Relaxed structures from a DFT study of these cases:
- the reaction Ga(Me2amd)* + F* + H(Me2amd)(g) → Ga(Me2amd)2* + HF(g) (Me2amd = N,N'-dimethylacetamidinate) at a top Ga atom (originally bonded to 3 F and 2 O) on fluorinated β-Ga2O3(010), with 11.6 F per nm²
- the reaction Ga(Me2amd)2* + F* → Ga vacancy + GaF(Me2amd)2(g) (Me2amd = N,N'-dimethylacetamidinate) at a top Ga atom (originally bonded to 3 F and 2 O) on fluorinated β-Ga2O3(010), with 11.6 F per nm²
- the reaction Ga* + 3 F* → Ga vacancy + GaF3(g) at a top Ga atom (originally bonded to 3 F and 2 O) on fluorinated β-Ga2O3(010), with 11.6 F per nm²
- the reaction Ga* + 3 F* + 2 H(Me2amd)(g) → Ga vacancy + GaF(Me2amd)2(g) + 2 HF(g) (Me2amd = N,N'-dimethylacetamidinate) at a top Ga atom (originally bonded to 3 F and 2 O) on fluorinated β-Ga2O3(010), with 11.6 F per nm²
- the vacancy left by removing a top Ga atom (originally bonded to 3 F and 2 O) and 3 F on fluorinated β-Ga2O3(010), with 11.6 F per nm²
- a top Ga atom (originally bonded to 3 F and 2 O) carrying 1 Me2amd (the surface has 1 F fewer; Me2amd = N,N'-dimethylacetamidinate) on fluorinated β-Ga2O3(010), with 11.6 F per nm²
- a top Ga atom (originally bonded to 3 F and 2 O) carrying 2 Me2amd (the surface has 2 F fewer; Me2amd = N,N'-dimethylacetamidinate) on fluorinated β-Ga2O3(010), with 11.6 F per nm²

They can include metastable forms and reference structures, such as a clean host or a free molecule. Learned potentials proposed many of the starting structures, and made any amorphous part.

A slab (C8F30Ga48H18N4O56), relaxed in r2SCAN+rVV10 with the first 48 atoms held:
164
Lattice="11.595 0 0 -2.9132 11.8541 0 0 0 30" pbc="T T F"
F 0.421 1.846 6.002
F 6.207 1.847 6.006
F 2.45 10.017 6.001
F 8.243 10.016 6
F 1.438 5.93 6.186
F 7.235 5.929 6.186
F 4.337 5.929 6.371
F 10.134 5.93 6.371
Ga 0.072 5.023 7.224
Ga 5.868 5.022 7.224
Ga 2.802 6.839 7.224
Ga 8.6 6.838 7.224
F 1.545 0.019 7.572
F 7.342 0.02 7.572
Ga 1.18 1.976 7.566
Ga 6.975 1.976 7.567
O 1.456 3.825 7.609
F 4.438 3.794 7.647
O 7.253 3.825 7.608
F 10.237 3.793 7.646
O 1.418 8.035 7.608
O 7.216 8.034 7.609
F -1.565 8.067 7.646
F 4.232 8.066 7.645
Ga 1.692 9.885 7.566
Ga 7.489 9.884 7.566
F 1.327 11.842 7.574
F 7.126 11.844 7.573
O 0.003 5.939 8.832
O 2.871 5.923 8.832
O 5.801 5.938 8.832
O 8.669 5.922 8.832
O 2.711 2.022 8.922
O 8.508 2.022 8.923
Ga 2.882 4.02 8.894
Ga 8.68 4.019 8.893
Ga -0.009 7.841 8.893
Ga 5.79 7.84 8.894
O 0.161 9.838 8.921
O 5.959 9.839 8.92
Ga 4.268 1.071 9.055
Ga 10.066 1.071 9.054
O 0.104 1.823 9.086
O 5.9 1.823 9.087
O 2.77 10.037 9.085
O 8.567 10.038 9.085
Ga -1.396 10.79 9.053
Ga 4.402 10.79 9.053
Ga 5.755 4.842 10.319
Ga -0.036 4.852 10.323
Ga 2.913 7.012 10.318
Ga 8.718 7.024 10.309
O 4.148 3.967 10.386
O 9.952 3.98 10.379
O -1.274 7.91 10.383
O 4.517 7.897 10.38
Ga 7.14 1.862 10.539
O 1.532 3.843 10.478
O 7.339 3.861 10.455
O 1.344 8.019 10.469
O 7.137 8.013 10.466
O 4.266 0.079 10.619
O 10.063 0.069 10.609
Ga 1.344 1.853 10.563
Ga 1.523 10.026 10.563
Ga 7.323 10.013 10.558
O -1.389 11.795 10.58
O 4.423 11.806 10.562
O 2.814 5.976 11.85
Ga 2.974 4.055 11.909
Ga 8.761 4.099 11.885
O 0.052 5.877 11.866
O 5.83 5.856 11.867
O 8.625 6.021 11.856
Ga -0.08 7.801 11.899
Ga 5.707 7.775 11.89
O 5.955 1.972 12.016
O 2.786 2.072 12.008
O 8.594 2.092 11.971
O 0.098 9.79 11.997
O 5.89 9.775 11.981
O 0.173 1.923 12.073
O 2.704 9.917 12.08
O 8.48 9.917 12.09
Ga -1.488 10.757 12.1
Ga 4.318 10.771 12.078
Ga 4.365 1.061 12.233
Ga 10.153 1.067 12.186
O 9.981 4.13 13.389
Ga 0.028 4.838 13.377
Ga 5.792 4.833 13.395
Ga 2.834 7 13.367
Ga 8.641 7.043 13.376
O 4.473 7.735 13.372
O -1.32 7.802 13.402
Ga 7.234 1.905 13.474
O 1.582 3.901 13.522
O 7.397 3.975 13.458
O 4.144 4.117 13.463
O 1.281 7.947 13.496
O 7.065 7.953 13.521
O 4.392 11.851 13.544
Ga 1.427 1.84 13.56
Ga 1.494 10.048 13.586
Ga 7.203 9.997 13.565
O -1.458 11.786 13.626
O 10.116 0.048 13.748
O 4.324 0.068 13.783
F 5.713 2.171 14.565
F -0.096 2.12 14.712
O 8.542 2.183 14.826
F 3.033 9.663 14.802
F 8.762 9.761 14.812
O 2.776 2.026 14.89
Ga 2.956 3.896 14.913
Ga 8.827 4.024 14.857
F 0.086 5.91 14.875
F 5.877 5.892 14.901
F 2.785 5.978 14.871
F 8.577 5.996 14.878
Ga -0.15 7.881 14.864
Ga 5.567 7.878 14.873
O 0.176 9.735 14.911
O 5.827 9.722 14.864
Ga 4.43 10.933 15.145
Ga -1.268 10.805 15.159
Ga 9.903 1.081 15.343
Ga 4.309 1.176 15.601
F 5.941 0.032 15.973
F 5.602 11.837 16.266
F 9.37 4.175 16.516
F 4.951 7.67 16.511
F -0.779 7.758 16.5
H 6.859 2.025 16.652
N 3.051 4.158 16.777
H 1.257 5.226 16.838
H 8.17 10.329 16.813
F 10.681 1.173 16.908
N 4.907 2.771 16.857
N -1.545 11.261 16.937
H 6.796 3.705 17.169
N 3.547 0.237 17.277
C 6.317 2.727 17.273
C 4.187 3.759 17.366
C 2.16 5.115 17.432
H 2.624 6.1 17.539
C 8.878 10.631 17.576
C -0.57 11.736 17.716
H 5.545 0.297 17.921
H 9.192 9.735 18.118
H 5.02 5.506 18.242
H 8.355 11.319 18.23
H 6.44 2.406 18.311
C 4.556 0.31 18.355
H 1.853 4.746 18.412
C 4.646 4.53 18.57
H 4.463 1.219 18.954
H 1.564 11.295 19.01
H 5.428 4.02 19.12
H 3.808 4.722 19.238
C -0.901 11.828 19.182
H 1.007 0.375 19.289
H -0.893 10.84 19.649
H 2.698 0.616 19.719

A slab (C8F30Ga48H18N4O56), relaxed in r2SCAN+rVV10 with the first 48 atoms held:
164
Lattice="11.595 0 0 -2.9132 11.8541 0 0 0 30" pbc="T T F"
F 0.421 1.846 6.002
F 6.207 1.847 6.006
F 2.45 10.017 6.001
F 8.243 10.016 6
F 1.438 5.93 6.186
F 7.235 5.929 6.186
F 4.337 5.929 6.371
F 10.134 5.93 6.371
Ga 0.072 5.023 7.224
Ga 5.868 5.022 7.224
Ga 2.802 6.839 7.224
Ga 8.6 6.838 7.224
F 1.545 0.019 7.572
F 7.342 0.02 7.572
Ga 1.18 1.976 7.566
Ga 6.975 1.976 7.567
O 1.456 3.825 7.609
F 4.438 3.794 7.647
O 7.253 3.825 7.608
F 10.237 3.793 7.646
O 1.418 8.035 7.608
O 7.216 8.034 7.609
F -1.565 8.067 7.646
F 4.232 8.066 7.645
Ga 1.692 9.885 7.566
Ga 7.489 9.884 7.566
F 1.327 11.842 7.574
F 7.126 11.844 7.573
O 0.003 5.939 8.832
O 2.871 5.923 8.832
O 5.801 5.938 8.832
O 8.669 5.922 8.832
O 2.711 2.022 8.922
O 8.508 2.022 8.923
Ga 2.882 4.02 8.894
Ga 8.68 4.019 8.893
Ga -0.009 7.841 8.893
Ga 5.79 7.84 8.894
O 0.161 9.838 8.921
O 5.959 9.839 8.92
Ga 4.268 1.071 9.055
Ga 10.066 1.071 9.054
O 0.104 1.823 9.086
O 5.9 1.823 9.087
O 2.77 10.037 9.085
O 8.567 10.038 9.085
Ga -1.396 10.79 9.053
Ga 4.402 10.79 9.053
Ga 5.749 4.833 10.311
Ga -0.035 4.87 10.34
Ga 2.9 7.001 10.331
Ga 8.724 7.013 10.331
O 4.145 3.95 10.395
O 9.954 3.985 10.387
O -1.267 7.895 10.403
O 4.513 7.876 10.38
Ga 7.15 1.868 10.538
O 1.53 3.848 10.486
O 7.344 3.864 10.463
O 1.34 8.013 10.466
O 7.123 7.987 10.458
Ga 1.512 10.011 10.546
Ga 7.314 9.984 10.53
O 10.06 0.048 10.573
O 4.267 0.081 10.6
Ga 1.35 1.861 10.564
O -1.403 11.804 10.575
O 4.421 11.809 10.579
Ga 2.967 4.059 11.927
Ga 8.777 4.118 11.9
O 5.822 5.817 11.874
O 0.05 5.879 11.892
O 2.827 5.973 11.878
O 8.644 6.036 11.903
Ga 5.692 7.733 11.887
O 2.784 2.064 12.007
O 8.61 2.084 11.955
Ga -0.091 7.809 11.963
O 0.082 9.817 11.96
O 5.853 9.768 11.958
O 8.467 9.864 12.037
Ga 10.176 1.08 12.095
O 0.196 1.921 12.106
O 6.003 1.964 12.06
O 2.681 9.953 12.058
Ga -1.524 10.753 12.094
Ga 4.293 10.784 12.11
Ga 4.386 1.094 12.165
O 10.015 4.071 13.391
Ga 5.809 4.79 13.393
Ga 0.032 4.874 13.424
Ga 2.8 7.055 13.377
Ga 8.683 7.092 13.428
O 4.458 7.755 13.375
Ga 7.328 1.865 13.483
O 1.562 3.874 13.55
O 7.418 3.922 13.487
O 4.181 4.008 13.473
O -1.285 7.852 13.497
O 7.025 7.899 13.476
O 1.256 7.988 13.45
Ga 7.123 9.974 13.468
Ga 1.411 10.094 13.52
O 10.117 0.021 13.6
Ga 1.468 1.741 13.57
O -1.509 11.705 13.649
O 4.413 0.141 13.726
O 4.39 11.803 13.655
F 8.488 9.65 14.717
F 2.917 9.694 14.711
F 5.944 2.063 14.776
O 8.646 2.115 14.831
F 2.796 5.931 14.812
O 2.784 2.008 14.899
F -0.027 2.062 14.919
Ga 2.941 3.907 14.907
Ga 8.866 3.985 14.863
F -0.068 5.926 14.918
F 5.862 5.857 14.886
F 8.567 5.954 14.872
Ga 5.595 7.846 14.85
O 5.827 9.724 14.869
O 0.154 9.887 14.865
Ga -0.061 7.992 15.066
Ga 10.075 1.006 15.162
Ga -1.52 10.502 15.184
Ga 4.381 10.775 15.197
Ga 4.379 1.208 15.41
F -1.478 8.654 16.18
F -2.339 11.638 16.277
F 1.119 7.741 16.373
F 9.416 4.123 16.523
F 4.975 7.64 16.484
F 9.523 0.189 16.6
H 1.317 5.395 16.707
N 2.991 4.143 16.774
N 1.624 11.67 16.782
H 2.54 0.48 16.865
N 4.721 2.61 16.942
H 6.614 1.703 16.98
N 3.841 10.907 16.988
C 2.1 5.117 17.403
H 5.815 10.37 17.439
C 2.562 10.964 17.393
C 0.304 11.694 17.427
C 3.975 3.57 17.468
H -0.136 10.696 17.493
C 5.977 2.296 17.631
H 2.625 6.038 17.665
H 6.537 3.198 17.882
C 4.838 10.302 17.901
H 4.631 9.249 18.08
H 1.623 4.693 18.289
H 1.427 9.421 18.255
H 3.27 0.26 18.434
H 5.822 1.714 18.548
C 2.147 10.17 18.599
H 4.642 5.103 18.79
H 4.874 10.861 18.837
C 4.229 4.093 18.854
H 2.973 9.651 19.062
H 1.657 10.791 19.347
H 4.913 3.468 19.415
H 3.291 4.168 19.402

A molecule (C8FGaH18N4), relaxed in r2SCAN+rVV10:
32
C8FGaH18N4
Ga -0.158 0.683 -0.633
F -0.457 1.965 -1.819
N -0.874 1.571 1.114
C -1.981 2.243 1.745
C 0.347 1.549 1.604
C 0.769 2.077 2.935
N 1.205 0.989 0.748
C 2.587 0.729 1.043
H -2.294 1.757 2.678
H -1.767 3.295 1.966
H -2.832 2.224 1.065
H 1.496 2.881 2.804
H 1.264 1.292 3.509
H -0.074 2.454 3.508
H 3.031 0.209 0.195
H 3.163 1.649 1.206
H 2.72 0.091 1.925
N -1.208 -0.972 -0.763
C -2.385 -1.604 -0.234
C -0.343 -1.567 -1.587
C -0.57 -2.934 -2.141
N 0.694 -0.794 -1.833
C 1.719 -1.107 -2.795
H -3.115 -1.854 -1.013
H -2.16 -2.523 0.321
H -2.867 -0.915 0.459
H -0.722 -3.647 -1.329
H 0.264 -3.268 -2.752
H -1.479 -2.945 -2.747
H 2.374 -0.243 -2.899
H 2.341 -1.957 -2.489
H 1.313 -1.326 -3.79
